Relaxed structures: YLuVAsO8

In YLuVAsO8, every V atom was replaced by P, Nb or Ta. Each began in the structure of YLuVAsO8, and the atoms and the lattice relaxed within its symmetry.

YLuVAsO8 (I-4m2), relaxed in LDA+U (VASP):
{"group": "I-4m2", "cell": {"a": 6.977, "c": 6.215}, "sites": [["As", "2c", 0, 0.5, 0.25], ["Lu", "2a", 0, 0, 0], ["O", "8i", 0, 0.185, 0.6811], ["O", "8i", 0, 0.3147, 0.0723], ["V", "2b", 0, 0, 0.5], ["Y", "2d", 0, 0.5, 0.75]]}

YLuPAsO8 (I-4m2), relaxed in PBEsol (our DFT code):
{"group": "I-4m2", "cell": {"a": 6.926, "c": 6.113}, "sites": [["As", "2c", 0, 0.5, 0.25], ["Lu", "2a", 0, 0, 0], ["O", "8i", 0, 0.1737, 0.6606], ["O", "8i", 0, 0.3141, 0.0706], ["P", "2b", 0, 0, 0.5], ["Y", "2d", 0, 0.5, 0.75]]}

YLuPAsO8 (I-4m2), relaxed in LDA+U (VASP):
{"group": "I-4m2", "cell": {"a": 6.859, "c": 6.091}, "sites": [["As", "2c", 0, 0.5, 0.25], ["Lu", "2a", 0, 0, 0], ["O", "8i", 0, 0.1746, 0.6606], ["O", "8i", 0, 0.3128, 0.0692], ["P", "2b", 0, 0, 0.5], ["Y", "2d", 0, 0.5, 0.75]]}

YLuNbAsO8 (I-4m2), relaxed in PBEsol (our DFT code):
{"group": "I-4m2", "cell": {"a": 7.106, "c": 6.403}, "sites": [["As", "2c", 0, 0.5, 0.25], ["Lu", "2a", 0, 0, 0], ["Nb", "2b", 0, 0, 0.5], ["O", "8i", 0, 0.1894, 0.695], ["O", "8i", 0, 0.3174, 0.0777], ["Y", "2d", 0, 0.5, 0.75]]}

YLuNbAsO8 (I-4m2), relaxed in LDA+U (VASP):
{"group": "I-4m2", "cell": {"a": 7.041, "c": 6.372}, "sites": [["As", "2c", 0, 0.5, 0.25], ["Lu", "2a", 0, 0, 0], ["Nb", "2b", 0, 0, 0.5], ["O", "8i", 0, 0.1899, 0.6957], ["O", "8i", 0, 0.3161, 0.0759], ["Y", "2d", 0, 0.5, 0.75]]}

YLuTaAsO8 (I-4m2), relaxed in PBEsol (our DFT code):
{"group": "I-4m2", "cell": {"a": 7.113, "c": 6.406}, "sites": [["As", "2c", 0, 0.5, 0.25], ["Lu", "2a", 0, 0, 0], ["O", "8i", 0, 0.1904, 0.6945], ["O", "8i", 0, 0.3173, 0.0781], ["Ta", "2b", 0, 0, 0.5], ["Y", "2d", 0, 0.5, 0.75]]}

YLuTaAsO8 (I-4m2), relaxed in LDA+U (VASP):
{"group": "I-4m2", "cell": {"a": 7.052, "c": 6.377}, "sites": [["As", "2c", 0, 0.5, 0.25], ["Lu", "2a", 0, 0, 0], ["O", "8i", 0, 0.1911, 0.6958], ["O", "8i", 0, 0.316, 0.0764], ["Ta", "2b", 0, 0, 0.5], ["Y", "2d", 0, 0.5, 0.75]]}

YLuPAsO8 (I-4m2), held on the lattice of YLuVAsO8, relaxed in r2SCAN (our DFT code):
{"group": "I-4m2", "cell": {"a": 7.045, "c": 6.256}, "sites": [["As", "2c", 0, 0.5, 0.25], ["Lu", "2a", 0, 0, 0], ["O", "8i", 0, 0.1707, 0.6577], ["O", "8i", 0, 0.317, 0.0736], ["P", "2b", 0, 0, 0.5], ["Y", "2d", 0, 0.5, 0.75]]}

YLuPAsO8 (I-4m2), held on the lattice of YLuVAsO8, relaxed in PBEsol (our DFT code):
{"group": "I-4m2", "cell": {"a": 7.034, "c": 6.227}, "sites": [["As", "2c", 0, 0.5, 0.25], ["Lu", "2a", 0, 0, 0], ["O", "8i", 0, 0.1714, 0.6597], ["O", "8i", 0, 0.3165, 0.0709], ["P", "2b", 0, 0, 0.5], ["Y", "2d", 0, 0.5, 0.75]]}

YLuPAsO8 (I-4m2), held on the lattice of YLuVAsO8, relaxed in LDA+U (VASP):
{"group": "I-4m2", "cell": {"a": 6.977, "c": 6.215}, "sites": [["As", "2c", 0, 0.5, 0.25], ["Lu", "2a", 0, 0, 0], ["O", "8i", 0, 0.1721, 0.6597], ["O", "8i", 0, 0.3153, 0.0696], ["P", "2b", 0, 0, 0.5], ["Y", "2d", 0, 0.5, 0.75]]}
